Relaxed surfaces of InNbO4 (C2/m)

Miller indices refer to the conventional cell with roughly a = 12.9 Å, b = 3.9 Å, c = 6.8 Å, beta = 107.5°. A slab's termination, or an adsorbate's site, needn't be the most stable one. Unless it was free, the lattice is the bulk crystal's, which may come from another functional.

A (001) slab (4 In, 4 Nb and 16 O atoms), relaxed in r2SCAN:
24
Lattice="3.8905 0 0 -1.9452 6.626 0 0 0 26.3436" pbc="T T F"
O 0 0.149 7.388
O 0 3.995 7.488
O 1.945 2.31 7.696
In 1.945 4.705 7.827
Nb 0 1.889 7.998
O 0 1.766 9.779
O 1.945 4.857 9.917
Nb 1.945 4.738 11.709
In 0 1.953 11.848
O 0 4.307 11.872
O 1.945 2.622 12.189
O 1.945 6.524 12.297
O 1.945 4.651 14.047
O 0 1.927 14.155
O 1.945 0.242 14.471
In 1.945 2.595 14.495
Nb 1.945 6.437 14.635
O 1.945 6.318 16.427
O 1.945 2.783 16.565
Nb 1.945 2.66 18.345
In 1.945 6.47 18.516
O 0 2.239 18.648
O 1.945 0.554 18.855
O 1.945 4.4 18.956

A (110) slab (6 In, 6 Nb and 24 O atoms), relaxed in r2SCAN:
36
Lattice="6.9057 0 0 -1.9931 6.6754 0 0 0 24.9918" pbc="T T F"
O 1.094 4.864 7.444
O 3.287 2.595 7.886
O 5.251 0.291 7.999
In 3.119 4.846 8.045
O 5.131 4.29 8.318
Nb 5.019 2.007 8.604
O -0.052 2.565 8.857
Nb 0.002 4.827 8.923
O -0.193 6.616 9.231
In 1.889 2 9.41
O 1.971 4.272 9.733
O 4.337 1.811 10.283
O -0.279 4.419 11.007
O 2.018 2.098 11.547
In 1.945 4.424 11.802
O 2.106 6.465 12.141
O 3.932 3.879 12.223
Nb 3.947 1.574 12.336
Nb -1.226 4.447 12.656
O 5.694 2.142 12.769
O -1.379 6.231 12.851
In 0.776 1.597 13.19
O 0.703 3.923 13.445
O 3 1.602 13.984
O 5.289 4.21 14.709
O 0.75 1.749 15.258
In 0.832 4.021 15.582
O 0.92 6.08 15.761
Nb 2.719 1.194 16.069
O 2.773 3.456 16.135
Nb 4.608 4.014 16.387
O 4.496 1.731 16.674
In 6.508 1.175 16.946
O 4.375 5.73 16.993
O -0.567 3.426 17.106
O 1.627 1.157 17.548

A (010) slab (12 In, 12 Nb and 48 O atoms), relaxed in r2SCAN:
72
Lattice="6.9666 0 0 -3.0153 12.6492 0 0 0 24.5062" pbc="T T F"
O 4.527 0.639 7.132
O 0.67 1.685 7.137
O 3.282 10.965 7.137
O -0.575 12.01 7.132
In 5.656 2.415 7.366
O 3.423 2.909 7.366
O -0.72 4.43 7.361
O 4.672 8.219 7.361
O 0.529 9.74 7.366
In -1.705 10.234 7.366
Nb 2.399 1.276 7.599
Nb 1.552 11.374 7.599
Nb -0.413 5.012 9.09
O 4.353 5.714 9.146
O -0.401 6.935 9.146
Nb 4.365 7.637 9.09
O 1.349 4.564 9.246
O 2.602 8.085 9.246
O 5.435 3.097 9.347
In 3.308 3.924 9.266
In 0.643 8.725 9.266
O -1.484 9.552 9.347
O 2.466 1.312 9.416
O 1.486 11.337 9.416
O 3.379 3.074 11.227
O -0.668 4.687 11.158
O 4.619 7.962 11.158
O 0.572 9.575 11.227
In 5.646 2.454 11.306
In -1.695 10.195 11.306
O 0.589 1.64 11.413
O 3.363 11.009 11.413
O 4.575 0.654 11.471
Nb 2.339 1.229 11.515
Nb 1.613 11.42 11.515
O -0.624 11.995 11.471
Nb -0.363 5.096 12.991
O 4.367 5.67 13.035
O -0.416 6.979 13.035
Nb 4.314 7.554 12.991
O 1.387 4.684 13.093
O 2.564 7.965 13.093
In 3.296 3.87 13.2
In 0.656 8.779 13.2
O 2.644 1.637 13.348
O 5.563 3.25 13.279
O -1.612 9.399 13.279
O 1.308 11.012 13.348
O -0.49 5.013 15.091
O 4.441 7.637 15.091
In 5.634 2.401 15.24
O 3.507 3.228 15.159
O 0.444 9.422 15.159
In -1.683 10.249 15.24
O 0.627 1.76 15.26
O 3.325 10.889 15.26
O 4.59 0.611 15.361
Nb 2.389 1.312 15.416
Nb 1.562 11.337 15.416
O -0.638 12.039 15.361
Nb -0.423 5.049 16.907
Nb 4.375 7.6 16.907
O 2.696 1.894 17.145
O 5.52 3.416 17.14
In 3.286 3.909 17.14
In 0.665 8.74 17.14
O -1.568 9.234 17.14
O 1.255 10.755 17.145
O 1.306 4.64 17.369
O 4.415 5.686 17.374
O -0.464 6.963 17.374
O 2.646 8.009 17.369

A (40-1) slab (8 In, 8 Nb and 32 O atoms), relaxed in r2SCAN:
48
Lattice="3.8905 0 0 1.9452 13.5272 0 0 0 26.711" pbc="T T F"
O 3.89 2.584 7.39
O 1.945 4.639 7.426
Nb 3.89 4.689 7.903
O 1.945 9.229 7.976
O 3.89 6.518 8.172
O 1.945 13.305 8.297
In 3.89 8.549 8.539
In 1.945 11.279 8.614
Nb 3.89 1.539 8.86
O 3.89 10.852 9.11
O 1.945 1.573 9.374
O 3.89 3.965 9.579
O 3.89 8.608 10.672
O 1.945 10.785 10.84
O 3.89 1.646 11.076
Nb 3.89 10.843 11.28
In 1.945 1.157 11.66
In 3.89 3.881 11.665
O 3.89 12.604 11.653
O 3.89 5.948 11.88
O 1.945 3.392 12.23
Nb 3.89 7.689 12.321
O 1.945 7.764 12.761
O 3.89 9.931 12.909
O 1.945 1.175 13.802
O 3.89 3.342 13.95
Nb 1.945 3.417 14.39
O 3.89 7.714 14.481
O 1.945 5.157 14.831
In 1.945 7.225 15.046
In 3.89 9.949 15.051
O 3.89 12.029 15.058
Nb 1.945 0.263 15.431
O 1.945 9.46 15.635
O 3.89 0.321 15.871
O 1.945 2.498 16.039
O 1.945 7.141 17.132
O 3.89 9.533 17.337
O 1.945 0.253 17.601
Nb 1.945 9.566 17.851
In 1.945 13.354 18.097
In 1.945 2.557 18.172
O 1.945 11.328 18.414
O 1.945 4.588 18.539
O 3.89 1.877 18.735
Nb 1.945 6.417 18.808
O 3.89 6.467 19.285
O 1.945 8.522 19.321
